Relaxed structures from a DFT study of interstitial H near the interface of Hf0.5Zr0.5O2/SiO2 on Si(001)

They can include metastable forms and reference structures, such as a clean host or a free molecule. Learned potentials proposed many of the starting structures, and made any amorphous part.

A periodic cell (H4Hf17O130Si122Zr16), relaxed in r2SCAN:
289
Lattice="10.8885 0 0 0 10.8885 0 1.0861 -0.355 38.0228" pbc="T T T"
Si 9.841 3.142 0.2
O 8.578 7.976 0.198
O 3.239 2.502 0.27
Si 4.317 3.732 0.343
Si 2.22 6.973 0.338
Si 9.661 9.194 0.274
Si 7.824 1.683 0.403
Si 4.486 9.127 0.427
Si 7.472 6.822 0.505
Si 2.12 1.347 0.584
Si 8.816 5.122 1.427
Si 0.526 8.112 1.523
Si 6.055 2.686 1.609
Si 3.238 5.346 1.681
Si 8.676 10.802 1.688
Si 0.493 2.478 1.831
Si 5.956 7.987 1.839
Si 3.323 10.662 1.754
Si 10.074 6.63 2.857
Si 4.678 1.261 2.993
Si 1.831 4 3.038
Si 7.389 4.003 3.001
Si 1.835 9.387 3.044
Si 4.576 6.633 3.134
Si 7.298 9.452 3.076
Si 10.031 1.144 3.167
Si 3.238 2.606 4.337
Si 8.7 8.003 4.304
Si 8.649 2.59 4.413
Si 6.002 5.311 4.424
Si 0.472 5.355 4.38
Si 3.179 8.026 4.421
Si 5.939 10.795 4.44
Si 0.527 10.713 4.48
Si 4.581 3.951 5.739
Si 1.878 1.264 5.759
Si 7.285 1.259 5.792
Si 10.004 3.981 5.757
Si 1.817 6.686 5.776
Si 7.324 6.716 5.756
Si 10.013 9.345 5.761
Si 4.542 9.422 5.77
Si 0.483 2.617 7.113
Si 5.902 2.605 7.132
Si 3.202 5.328 7.093
Si 8.64 5.332 7.139
Si 5.925 8.063 7.118
Si 8.647 10.75 7.097
Si 0.461 8.02 7.154
Si 3.193 10.788 7.15
Si 9.976 1.247 8.464
Si 4.549 1.271 8.513
Si 1.827 4.001 8.473
Si 7.238 3.978 8.489
Si 4.538 6.696 8.475
Si 9.974 6.694 8.527
Si 1.803 9.415 8.489
Si 7.275 9.437 8.487
Si 8.579 2.594 9.835
Si 3.185 2.668 9.842
Si 3.179 8.068 9.844
Si 0.404 10.754 9.834
Si 5.923 -0.086 9.852
Si 0.446 5.329 9.863
Si 5.876 5.334 9.859
Si 8.595 8.067 9.876
Si 1.777 1.278 11.089
Si 9.898 3.985 11.183
Si 1.795 6.718 11.208
Si 7.197 6.72 11.223
Si 4.561 9.447 11.187
Si 7.238 1.261 11.277
Si 4.531 4.005 11.278
Si 9.92 9.436 11.27
Si 3.177 -0.012 12.424
Si 0.362 2.556 12.437
Si 3.161 5.417 12.607
Si 8.541 5.363 12.576
Si 0.424 8.063 12.584
Si 5.865 8.09 12.62
Si 5.882 2.627 12.665
Si 8.525 10.752 12.693
Si 1.701 3.959 13.712
Si 1.847 9.517 13.755
Si 9.945 1.251 13.94
Si 9.91 6.729 13.949
Si 4.468 1.239 13.964
Si 7.186 4.048 14.039
Si 4.415 6.862 14.044
Si 7.165 9.397 14.143
Si 2.776 2.438 15.081
Si 11.108 5.094 15.092
Si 0.712 0.097 15.153
Si 8.882 2.894 15.22
Si 5.991 5.704 15.308
Si 3.433 8.711 15.27
Si 5.273 10.317 15.265
Si 8.384 7.774 15.452
O 1.744 1.28 15.602
O 10.022 3.989 15.706
O 7.221 6.674 15.781
H 1.011 5.716 16.177
O 3.107 3.276 16.434
O 8.29 2.151 16.554
O 11.321 10.172 16.552
H 5.584 -0.154 16.663
O 5.168 5.4 16.689
O 2.635 8.626 16.742
O 9.024 8.102 16.935
Si 1.392 9.318 17.564
O 6.555 3.598 17.834
Si 7.907 2.729 18.02
Si 2.625 3.36 17.977
O 10.079 5.908 17.967
O 1.113 3.984 18.121
Si 5.354 4.648 18.101
Si 9.864 7.501 18.197
O 11.325 8.201 18.244
O 9.263 3.48 18.544
O 2.662 1.889 18.616
O 3.879 4.184 18.625
Si 10.54 4.508 18.662
O 2.002 10.25 18.74
O 7.415 1.565 19.001
O 5.931 5.583 19.288
Si 2.031 0.76 19.568
O 9.053 7.757 19.609
O 11.395 1.248 19.897
O 6.555 10.165 20.008
O 10.718 4.808 20.235
Si 7.449 0.618 20.299
O 9.04 0.306 20.492
Si 6.275 5.266 20.837
O 2.862 0.631 20.941
Si 10.321 1.078 21.073
O 7.731 4.652 21.156
Si 9.152 8.063 21.207
Hf 5.885 8.893 21.34
O 5.175 4.237 21.479
O 6.222 6.751 21.506
O 10.295 9.064 21.574
O 6.984 1.298 21.68
O 3.159 5.839 21.722
Zr 9.657 4.548 21.827
O 9.95 2.48 21.885
O 4.021 8.333 21.918
O 7.779 8.63 21.983
O 9.285 6.684 22.105
O 2.736 3.224 22.203
Si 3.781 4.439 22.248
O 1.434 7.754 22.208
O 10.973 0.376 22.386
Si 2.911 7.269 22.42
O 5.324 10.357 22.617
Hf 3.023 1.145 22.845
O 11.19 4.879 23.191
Zr 11.469 9.315 23.16
Zr 7.481 6.719 23.326
O 2.474 10.053 23.341
Hf 6.464 0.963 23.575
O 4.781 2.045 23.607
O 1.475 1.926 23.812
O 3.724 4.664 23.913
O 6.338 5.119 23.877
Hf 10.313 1.65 23.979
O 8.289 2.079 24.035
O 8.741 4.964 23.961
O 3.23 7.284 24.095
O 5.764 7.718 24.054
Zr 4.328 9.296 24.174
Hf 1.724 3.929 24.254
O 11.343 7.937 24.733
O 10.468 -0.147 24.802
Zr 10.295 6.13 24.778
O 8.573 7.56 24.817
O 6.099 10.274 24.947
Hf 4.904 6.047 25.032
O 3.572 0.467 25.121
Zr 7.392 3.726 25.077
O 10.841 3.168 25.319
O 1.25 5.58 25.524
O 6.447 1.802 25.596
Zr 4.397 2.342 25.796
O 2.555 3.13 26.003
O 5.453 4.156 25.995
Hf 2.015 7.425 26.079
O 3.561 8.879 26.083
O 6.516 6.438 26.382
O 3.626 6.143 26.577
O 9.615 6.109 26.643
O 8.454 9.853 26.592
Zr 6.678 -0.109 26.834
Hf 8.141 7.699 26.831
O 1.281 0.892 26.929
O 1.123 9.239 26.931
Hf 10.363 10.544 26.851
O 7.826 3.891 26.99
Zr 2.865 10.595 26.965
O 9.739 1.568 27.157
Hf 11.638 2.832 27.239
O 4.531 1.029 27.434
O 6.287 8.98 27.669
Zr 6.304 5.066 27.952
O 1.725 6.981 28.108
O 9.815 8.055 28.071
O 7.081 1.258 28.303
O 10.216 4.042 28.255
O 2.041 3.886 28.431
Hf 8.684 2.644 28.477
O 4.696 3.799 28.511
Zr 3.188 5.573 28.582
O 7.86 6.311 28.575
Hf 9.791 5.998 28.805
O 10.443 10.442 28.947
O 5.012 6.559 28.95
O 2.639 9.825 28.955
Zr 11.575 8.644 29.052
Zr 5.372 1.985 29.316
O 11.623 1.983 29.433
O 7.063 3.592 29.483
Hf 5.488 8.518 29.483
O 5.15 -0.235 29.823
O 3.475 1.642 30.034
O 10.888 7.097 30.204
Hf 2.12 3.111 30.336
O 9.085 2.05 30.364
O 7.115 8.306 30.429
O 2.7 5.213 30.486
Zr 10.686 0.632 30.657
O 9.291 4.908 30.679
Hf 3.311 10.513 30.685
O 11.72 9.521 30.972
O 4.155 8.657 31.055
O 5.567 2.681 31.382
Zr 7.634 3.418 31.487
O 11.624 3.852 31.714
O 1.685 1.05 31.835
Si 10.275 4.73 31.935
Si 7.458 8.544 31.988
O 6.809 5.111 32.24
Hf 10.939 8.046 32.215
O 9.655 0.139 32.308
O 3.24 3.514 32.255
O 8.939 8.03 32.262
O 7.195 10.098 32.323
O 2.139 7.359 32.371
O 7.591 1.809 32.647
Zr 2.235 5.325 32.584
Si 4.582 2.736 32.688
O 10.937 5.989 32.691
O 6.255 7.77 32.84
Si 8.183 0.347 32.93
O 2.911 10.009 32.929
O 9.276 3.877 32.952
O 4.012 1.258 33.069
O 4.465 6.122 33.093
Hf 3.777 8.124 33.098
Si 2.479 0.667 33.234
Si 6.104 6.143 33.23
O 5.273 3.364 34.03
O 11.035 8.787 34.046
O 8.14 0.15 34.547
O 2.18 5.265 34.537
O 1.741 1.063 34.616
Si 9.449 3.677 34.607
O 6.849 6.133 34.688
H 10.805 3.185 34.752
O 3.137 7.723 34.947
O 8.334 2.709 35.229
O 9.255 5.126 35.241
O 9.044 7.685 35.385
Si 10.603 8.215 35.482
Si 7.672 1.268 35.604
Si 5.089 2.788 35.562
Si 8.201 6.311 35.578
Si 2.229 6.514 35.569
O 6.049 1.461 35.654
O 3.489 2.564 35.718
O 11.589 6.979 35.864
Si 2.138 1.736 36.07
O 10.825 9.291 36.712
O 11.809 2.608 36.764
O 5.599 3.771 36.762
O 8.266 0.785 37.017
O 2.8 5.939 36.977
O 2.553 0.58 37.141
O 7.764 6.146 37.129
H 6.226 9.397 37.27
O 4.452 7.698 37.913

A periodic cell (H9Hf34O260Si244Zr32, charge +1), relaxed in HSE06:
579
Lattice="10.8885 10.8885 0 -10.8885 10.8885 0 1.0861 -0.355 38.0228" pbc="T T T"
O 2.871 13.604 0.135
O -2.563 8.105 0.207
O -8.03 13.608 0.151
O -2.555 18.988 0.208
Si -1.425 9.262 0.269
Si -6.859 14.737 0.297
Si 4.042 14.732 0.312
Si -1.419 20.145 0.28
Si 1.597 1.726 0.425
Si 2.01 7.055 0.382
Si -6.777 9.39 0.449
Si 4.116 9.384 0.439
Si 1.62 12.602 0.442
Si 2.015 17.948 0.436
Si -3.682 6.969 0.506
Si -3.676 17.854 0.513
Si -1.708 3.571 0.626
Si -3.385 12.679 0.591
Si 7.509 12.681 0.586
Si -1.709 14.454 0.633
Si 0.247 8.148 1.554
Si -8.058 10.945 1.635
Si 2.844 10.933 1.645
Si 0.244 19.039 1.581
Si 3.026 5.459 1.725
Si -2.405 10.898 1.723
Si 8.484 10.899 1.722
Si -5.217 13.67 1.671
Si 5.681 13.664 1.681
Si 3.035 16.336 1.746
Si -2.574 5.384 1.811
Si -5.246 8.19 1.76
Si 5.642 8.187 1.759
Si -2.572 16.268 1.818
Si 0.106 2.761 1.861
Si 0.112 13.643 1.86
Si -1.097 6.793 3.004
Si -9.353 9.539 3.019
Si 1.53 9.53 3.011
Si -6.615 12.268 2.992
Si 4.278 12.265 2.998
Si -1.101 17.676 3.018
Si 1.561 4.157 3.076
Si -6.538 6.8 3.143
Si 4.345 6.796 3.134
Si -3.85 9.569 3.06
Si 7.039 9.567 3.058
Si 1.56 15.037 3.086
Si -1.101 1.29 3.197
Si -3.957 4.109 3.172
Si -1.1 12.175 3.197
Si -3.963 14.993 3.17
Si -2.534 2.706 4.444
Si 0.216 5.488 4.448
Si -7.972 8.189 4.399
Si -2.478 8.163 4.38
Si 2.916 8.187 4.394
Si -5.255 10.915 4.393
Si 5.638 10.913 4.397
Si -7.959 13.629 4.387
Si -2.535 13.593 4.442
Si 2.933 13.625 4.394
Si -2.481 19.052 4.385
Si -10.631 10.839 4.508
Si 0.26 10.834 4.505
Si -5.244 16.354 4.546
Si 0.217 16.373 4.456
Si -5.24 5.465 4.551
Si -1.152 4.091 5.779
Si 4.254 4.081 5.812
Si -3.826 6.836 5.814
Si 1.571 6.844 5.787
Si -6.598 9.544 5.771
Si -1.149 9.496 5.804
Si 4.288 9.541 5.769
Si -9.28 12.262 5.797
Si -3.903 12.251 5.787
Si 1.608 12.257 5.798
Si 6.988 12.252 5.789
Si -1.155 14.976 5.782
Si 4.256 14.969 5.815
Si -3.83 17.722 5.814
Si 1.573 17.732 5.791
Si -1.149 20.385 5.806
Si 0.216 2.73 7.14
Si 2.913 5.472 7.143
Si -5.223 8.192 7.146
Si 5.664 8.191 7.146
Si -2.522 10.885 7.12
Si 8.367 10.886 7.123
Si -5.248 13.617 7.146
Si 0.216 13.615 7.141
Si 5.642 13.617 7.149
Si 2.914 16.361 7.146
Si -2.491 5.448 7.172
Si 0.211 8.158 7.172
Si -7.934 10.907 7.167
Si 2.956 10.905 7.168
Si -2.494 16.336 7.172
Si 0.21 19.047 7.174
Si -1.169 1.363 8.482
Si -3.885 4.083 8.504
Si 1.563 4.116 8.497
Si -6.59 6.811 8.498
Si -1.141 6.807 8.543
Si 4.297 6.81 8.497
Si -9.314 9.53 8.505
Si -3.858 9.548 8.509
Si 1.574 9.529 8.505
Si 7.03 9.548 8.509
Si -1.17 12.25 8.482
Si -6.571 12.268 8.53
Si 4.317 12.267 8.531
Si -3.887 14.971 8.504
Si 1.563 15.004 8.497
Si -1.142 17.695 8.543
Si 2.956 2.786 9.843
Si 0.172 10.869 9.834
Si 11.061 10.87 9.834
Si 2.956 13.674 9.844
Si -5.237 5.447 9.867
Si 0.214 5.444 9.893
Si 5.651 5.447 9.867
Si -7.933 8.183 9.864
Si -2.518 8.178 9.884
Si 2.955 8.182 9.865
Si 8.369 8.179 9.884
Si -5.191 10.914 9.876
Si 5.698 10.914 9.877
Si -2.537 13.597 9.86
Si 8.352 13.597 9.861
Si 0.213 16.332 9.893
Si 1.565 1.381 11.078
Si 1.564 12.269 11.077
Si -1.2 4.087 11.202
Si -3.898 6.818 11.224
Si 1.589 6.823 11.224
Si 6.99 6.818 11.224
Si -6.53 9.535 11.203
Si 4.359 9.535 11.204
Si -1.2 14.975 11.201
Si 1.589 17.712 11.223
Si 4.319 4.108 11.277
Si -1.179 9.541 11.27
Si 9.709 9.541 11.269
Si -3.858 12.249 11.293
Si 7.03 12.249 11.293
Si 4.319 14.996 11.276
Si 0.177 2.656 12.438
Si -7.918 10.976 12.406
Si 2.97 10.976 12.405
Si 0.176 13.544 12.437
Si -2.548 5.466 12.578
Si 2.969 5.52 12.612
Si -5.203 8.183 12.638
Si 0.223 8.177 12.583
Si 5.685 8.183 12.638
Si -2.548 16.355 12.577
Si 2.969 16.409 12.611
Si 0.223 19.065 12.582
Si -2.554 10.853 12.703
Si 8.335 10.853 12.703
Si -5.208 13.622 12.663
Si 5.68 13.622 12.663
Si 1.534 4.046 13.71
Si -9.218 9.608 13.748
Si 1.671 9.608 13.748
Si 1.533 14.935 13.708
Si -1.157 6.82 13.932
Si -6.607 12.206 13.931
Si -1.1 12.215 13.933
Si 4.281 12.206 13.93
Si 9.789 12.215 13.932
Si -1.156 17.709 13.932
Si -3.874 15.017 14.029
Si 7.015 15.016 14.03
Si -6.633 6.927 14.054
Si 4.256 6.926 14.055
Si -3.881 9.482 14.155
Si 7.008 9.482 14.155
Si 2.625 2.523 15.069
Si 0.047 5.184 15.066
Si 2.625 13.413 15.068
Si 0.047 16.072 15.065
Si 0.567 0.191 15.166
Si -2.161 2.973 15.191
Si -7.606 8.783 15.222
Si 3.284 8.783 15.221
Si -5.787 10.407 15.233
Si 5.102 10.407 15.232
Si 0.567 11.079 15.166
Si -2.161 13.863 15.191
Si -5.03 5.774 15.32
Si 5.859 5.773 15.321
Si -2.644 7.85 15.47
Si 8.245 7.85 15.471
O 1.567 1.402 15.605
O 1.567 12.291 15.604
O -1.046 4.088 15.671
O -1.045 14.978 15.67
O -3.821 6.77 15.774
O 7.068 6.77 15.774
H 0.831 5.808 16.153
H 0.832 16.697 16.152
O 3.052 3.334 16.412
O 3.051 14.223 16.411
O -2.717 13.102 16.527
O 8.175 13.098 16.527
O 0.329 10.261 16.57
H -5.508 10.835 16.633
H 5.381 10.835 16.633
O 0.327 21.149 16.57
O 5.131 5.409 16.732
O 2.506 8.668 16.693
O 5.127 16.301 16.731
O 2.503 19.556 16.693
O -1.972 8.111 16.957
O -1.973 18.998 16.958
Si 1.301 9.377 17.538
Si 1.299 20.266 17.54
O -4.411 14.45 17.932
O 6.479 14.453 17.921
Si 2.587 3.399 17.957
O -0.846 5.942 18.001
Si -3.022 13.627 18.023
Si 7.865 13.627 18.021
Si 2.588 14.288 17.956
O -0.844 16.831 18.001
O 1.07 4.006 18.082
Si 5.314 4.66 18.139
O 1.071 14.895 18.084
Si 5.315 15.549 18.136
Si -1.089 7.531 18.198
O 0.349 8.266 18.225
Si -1.091 18.419 18.2
O 0.346 19.157 18.229
O -1.663 3.505 18.504
O -1.662 14.394 18.504
O 3.825 4.221 18.637
Si -0.384 4.521 18.642
O -8.233 12.81 18.58
O 2.656 12.809 18.578
O 3.827 15.108 18.636
Si -0.383 15.41 18.644
O -8.911 10.276 18.703
O 1.978 10.275 18.703
O -3.406 12.416 18.994
O 7.473 12.421 18.996
O -4.956 5.586 19.315
O 5.93 5.587 19.319
Si -8.827 11.665 19.53
Si 2.062 11.665 19.529
O -1.855 7.773 19.639
O -1.86 18.657 19.64
O 0.555 1.267 19.911
O 0.557 12.156 19.91
O -4.234 10.113 20.002
O 6.65 10.114 20.003
O -0.166 4.76 20.219
O -0.167 15.648 20.221
Si -3.359 11.465 20.282
Si 7.525 11.467 20.282
O -1.77 11.155 20.491
O 9.114 11.158 20.485
Si -4.518 5.225 20.831
Si -4.518 16.112 20.833
O -7.959 11.51 20.88
O 2.93 11.51 20.879
Si -0.505 1.042 21.08
O -3.068 4.592 21.124
Si -0.5 11.931 21.082
O -3.068 15.477 21.121
Si -1.677 8.02 21.234
Si -1.682 18.905 21.236
Hf -4.889 8.826 21.32
Hf 5.999 8.825 21.321
O -4.536 6.697 21.528
O 6.354 6.695 21.533
O -5.605 15.077 21.481
O 5.281 15.078 21.477
O -0.509 8.978 21.619
O -0.512 19.863 21.615
O 3.262 5.791 21.72
O -3.821 12.132 21.67
O 7.065 12.132 21.672
O 3.26 16.681 21.716
Zr -1.161 4.494 21.831
Zr -1.163 15.383 21.832
O -0.856 2.43 21.915
O -6.734 8.268 21.946
O -0.853 13.318 21.917
O 4.156 8.267 21.951
O -3.027 8.591 22.042
O 7.86 8.591 22.045
O -1.547 6.619 22.096
O -1.553 17.505 22.101
O 2.854 3.182 22.209
Si 3.895 4.398 22.241
O 1.563 7.721 22.199
O 2.85 14.072 22.205
Si 3.891 15.286 22.235
O 1.561 18.61 22.196
O 0.149 0.305 22.371
Si 3.026 7.215 22.427
O 0.16 11.197 22.372
Si 3.025 18.105 22.421
O -5.451 10.278 22.617
O 5.442 10.274 22.621
Hf -7.757 11.964 22.786
Hf 3.128 11.963 22.786
O 0.396 4.813 23.186
Zr 0.7 9.256 23.158
O 0.396 15.703 23.188
Zr 0.697 20.146 23.153
O -8.295 10.002 23.311
O 2.597 10.003 23.315
Zr -3.298 6.659 23.352
Zr -3.304 17.546 23.362
Hf -4.305 11.769 23.56
Hf 6.582 11.768 23.562
O -6.007 12.831 23.607
O 4.877 12.829 23.604
O 1.591 1.85 23.76
O 1.594 12.742 23.77
O 3.847 4.619 23.899
O -4.419 5.04 23.869
O 3.847 15.508 23.893
O -4.421 15.929 23.877
Hf -0.451 1.579 23.972
O -2.032 4.9 23.973
Hf -0.451 12.468 23.972
O -2.477 12.893 24.041
O 8.409 12.893 24.041
O -2.033 15.786 23.978
O 3.345 7.228 24.098
O -5.006 7.63 24.098
O 5.881 7.629 24.11
O 3.344 18.118 24.094
Hf 1.848 3.855 24.218
Zr -6.444 9.225 24.163
Zr 4.446 9.221 24.168
Hf 1.849 14.747 24.218
O 0.582 7.857 24.718
O 0.58 18.746 24.715
Zr -0.461 6.05 24.775
O -2.168 7.468 24.828
O -0.257 10.668 24.792
O 10.633 10.667 24.793
Zr -0.465 16.934 24.779
O -2.166 18.351 24.837
O -4.65 10.185 24.939
O 6.24 10.186 24.944
Hf 5.039 5.946 25.044
Hf 5.048 16.837 25.027
O -7.178 11.232 25.134
O 3.711 11.236 25.14
Zr -3.378 14.53 25.071
Zr 7.512 14.529 25.067
O 0.113 3.088 25.306
O 0.112 13.983 25.307
O 1.384 5.504 25.499
O 1.385 16.395 25.499
O -4.317 12.598 25.566
O 6.568 12.602 25.564
Zr -6.353 13.104 25.764
Zr 4.535 13.104 25.763
O 2.705 3.033 25.947
O 2.704 13.934 25.958
O -5.302 14.931 25.989
O 5.588 14.936 25.984
Hf 2.143 18.239 26.05
Hf 2.148 7.34 26.065
O -7.187 8.787 26.078
O 3.701 8.79 26.081
O -4.19 6.294 26.381
O 6.705 6.288 26.385
O 3.757 6.063 26.572
O -2.262 9.773 26.581
O 8.633 9.765 26.589
O 3.756 16.945 26.555
O -1.105 6.018 26.655
O -1.094 16.905 26.665
Hf -2.584 7.599 26.831
Hf 8.308 7.589 26.842
Hf -0.351 10.462 26.835
Hf 10.54 10.467 26.836
Zr 6.837 10.649 26.809
Zr -4.055 10.661 26.803
O 1.469 0.799 26.932
O 1.269 9.143 26.935
O 1.466 11.691 26.929
O 1.269 20.028 26.935
O -2.902 3.765 26.971
Zr -7.858 10.49 26.968
Zr 3.026 10.489 26.97
O -2.901 14.652 26.973
O -0.945 1.489 27.124
O -0.943 12.379 27.122
Hf 0.931 2.738 27.204
Hf 0.923 13.626 27.197
O -6.177 11.801 27.402
O 4.708 11.812 27.407
O -4.365 8.828 27.626
O 6.532 8.817 27.626
Zr -4.384 4.94 27.943
Zr -4.391 15.826 27.95
O 1.889 6.892 28.109
O -0.928 7.934 28.1
O 1.902 17.777 28.1
O -0.922 18.812 28.122
O -3.617 12.047 28.239
O 7.275 12.047 28.232
O -0.498 3.94 28.264
O -0.498 14.822 28.276
O 2.246 3.779 28.389
O 2.234 14.672 28.412
Hf -2.017 13.41 28.455
Hf 8.878 13.415 28.455
O -5.977 14.566 28.522
O 4.905 14.572 28.515
Zr 3.362 16.374 28.494
Zr 3.35 5.492 28.559
O -2.868 6.187 28.605
O -2.86 17.069 28.61
Hf -0.933 5.882 28.812
Hf -0.929 16.766 28.826
O -5.701 6.422 28.903
O 5.204 6.414 28.913
O -0.281 10.344 28.933
O 10.62 10.343 28.934
O -8.115 9.71 28.956
O 2.765 9.712 28.954
Zr 0.815 8.528 29.052
Zr 0.824 19.416 29.05
Zr -5.286 12.792 29.265
Zr 5.611 12.79 29.255
O 0.908 1.883 29.447
Hf -5.122 8.351 29.448
O 0.922 12.749 29.449
Hf 5.784 8.337 29.458
O -3.59 14.368 29.483
O 7.29 14.361 29.479
O -5.493 10.472 29.71
O 5.408 10.465 29.695
O -7.156 12.402 29.963
O 3.749 12.39 29.976
O 0.168 6.95 30.194
O 0.203 17.829 30.207
Hf 2.353 2.979 30.278
O -1.63 12.777 30.344
O 9.246 12.77 30.342
Hf 2.357 13.822 30.267
O 2.889 5.109 30.445
O 2.924 16.028 30.443
O -3.529 8.219 30.463
O 7.384 8.213 30.462
Hf -7.286 10.384 30.591
Hf 3.621 10.355 30.585
Zr -0.015 11.373 30.662
Zr 10.877 11.392 30.656
O -1.346 4.664 30.828
O -1.331 15.574 30.853
O -6.469 8.486 30.987
O 4.428 8.479 30.973
O 0.888 9.371 30.972
O 0.896 20.258 30.972
O -5.043 13.407 31.331
O 5.838 13.418 31.333
Zr 7.92 14.146 31.482
Zr -2.969 14.151 31.481
O 1.972 0.854 31.682
O 1.054 3.694 31.735
O 1.97 11.765 31.693
O 1.082 14.618 31.7
Si -0.31 4.505 32.045
Si -3.183 8.432 32.021
Si 7.717 8.421 32.024
O 3.504 3.393 32.139
Si -0.286 15.407 32.058
O -3.819 4.956 32.171
Hf 0.265 7.87 32.225
O 3.505 14.296 32.165
O -3.802 15.841 32.181
Hf 0.267 18.779 32.223
O 2.399 7.227 32.342
O -1.728 7.868 32.283
O -1.71 18.748 32.281
O -3.432 9.977 32.4
O 7.476 9.968 32.395
O -1.017 11.005 32.372
O 9.878 11.019 32.373
Zr 2.55 16.139 32.383
O 2.421 18.141 32.381
Zr 2.509 5.195 32.551
Si -6.059 13.507 32.602
Si 4.836 13.514 32.608
O 0.339 5.823 32.698
O -3.069 12.622 32.717
O 7.8 12.612 32.711
O 0.408 16.712 32.717
O -7.651 9.86 32.789
O 3.248 9.865 32.765
O -4.396 7.621 32.853
O 6.524 7.612 32.86
O 4.75 5.976 33.049
Hf -6.769 8.006 33.021
Hf 4.065 7.963 33.04
Si -2.487 11.155 33.018
Si 8.405 11.155 33.014
O -6.624 12.028 32.983
O 4.269 12.047 33.019
O 4.729 16.864 33.038
Si -8.13 11.384 33.078
Si 2.771 11.38 33.072
O -1.11 3.602 33.165
Si -4.504 5.964 33.19
Si 6.394 5.964 33.197
O -1.061 14.493 33.18
O -5.464 14.222 33.94
O 0.291 8.724 34.015
O 5.421 14.237 33.955
O 0.285 19.638 34.013
O 1.929 0.796 34.393
O 1.967 11.674 34.409
O 2.444 5.244 34.503
O -3.705 5.866 34.603
O -2.644 10.973 34.637
O 8.237 10.975 34.635
O 2.534 16.09 34.602
O -3.685 16.741 34.608
Si -0.904 3.445 34.824
Si -0.889 14.335 34.836
O 3.418 7.655 34.897
O 3.459 18.55 34.904
H 2.883 15.297 35.047
O 0.617 2.886 35.175
O 0.645 13.783 35.191
O -1.627 7.47 35.336
O -2.074 13.394 35.344
O 8.782 13.406 35.336
O -1.616 18.353 35.339
O 3.482 2.549 35.421
O -1.265 4.915 35.377
O 3.433 13.575 35.419
O -1.243 15.805 35.39
Si -0.14 19.052 35.442
Si 1.957 1.957 35.537
Si 2.452 6.495 35.53
Si -0.136 8.151 35.452
Si -5.782 13.7 35.468
Si 5.119 13.707 35.48
Si -2.403 6.071 35.573
O -4.683 12.485 35.604
O 6.182 12.474 35.612
Si 1.953 12.822 35.552
Si -2.395 16.953 35.58
Si 2.489 17.468 35.59
Si -3.077 12.148 35.657
Si 7.804 12.148 35.655
O 0.956 17.889 35.747
O 0.942 7.004 35.813
O -0.084 9.229 36.695
O -5.455 14.698 36.715
O 5.432 14.709 36.721
O -0.057 20.098 36.703
O 1.878 1.259 36.994
O 2.88 5.928 36.989
O 1.921 12.118 36.997
O 2.872 16.834 37.019
O -3.025 6.008 37.069
O -3.013 16.892 37.075
O -2.737 11.699 37.157
O 8.14 11.701 37.155
H -0.155 3.636 37.312
H -5.054 9.599 37.251
H 5.844 9.608 37.252
H -0.155 14.523 37.321
O -6.78 7.902 38
O 4.112 7.906 37.985
